Relaxed structures: Fm-3m Pt(111) on Fm-3m Rh(111)

1 cell of Pt(111) on 1 of Rh(111), with [01-1] along [10-1]; the film is strained by −3.6% and −3.6% in the plane and +4.9% along its normal. The learned potential PET-MAD placed the film on the substrate, for up to three pairs of terminations. DFT then relaxed up to 6 Å on each side of the interface, with the rest of the substrate held and the rest of the film rigid, and the same atoms of each slab alone.

The interface (Pt6Rh6), relaxed in r2SCAN+rVV10:
12
Lattice="2.6831 0 0 -1.3416 2.3237 0 0 0 38.4" pbc="T T F"
Rh 1.344 0.774 6.683
Rh 0.001 1.547 8.822
Rh 0.006 0.005 10.985
Rh 1.358 0.774 13.182
Rh 0.015 1.546 15.363
Rh -1.336 2.323 17.516
Pt 1.374 0.763 19.785
Pt 0.153 1.614 22.17
Pt 0.397 0.251 24.563
Pt 1.841 1.151 26.939
Pt 0.503 1.923 29.308
Pt 0.5 0.373 31.725

The slab of Fm-3m Rh(111) alone (Rh6), relaxed in r2SCAN+rVV10:
6
Lattice="2.6831 0 0 -1.3416 2.3237 0 0 0 24" pbc="T T F"
Rh 1.344 0.774 6.595
Rh 0.001 1.547 8.734
Rh 0.006 0.005 10.897
Rh 1.346 0.781 13.1
Rh 0.004 1.555 15.268
Rh 0.008 0.008 17.405

The strained slab of Fm-3m Pt(111) alone (Pt6), relaxed in r2SCAN+rVV10:
6
Lattice="2.6831 0 0 -1.3416 2.3237 0 0 0 25.6" pbc="T T F"
Pt 0.486 0.294 6.836
Pt -0.487 1.268 9.237
Pt 0.083 0.041 11.62
Pt 1.934 1.108 14.016
Pt 0.595 1.88 16.385
Pt 0.592 0.33 18.801
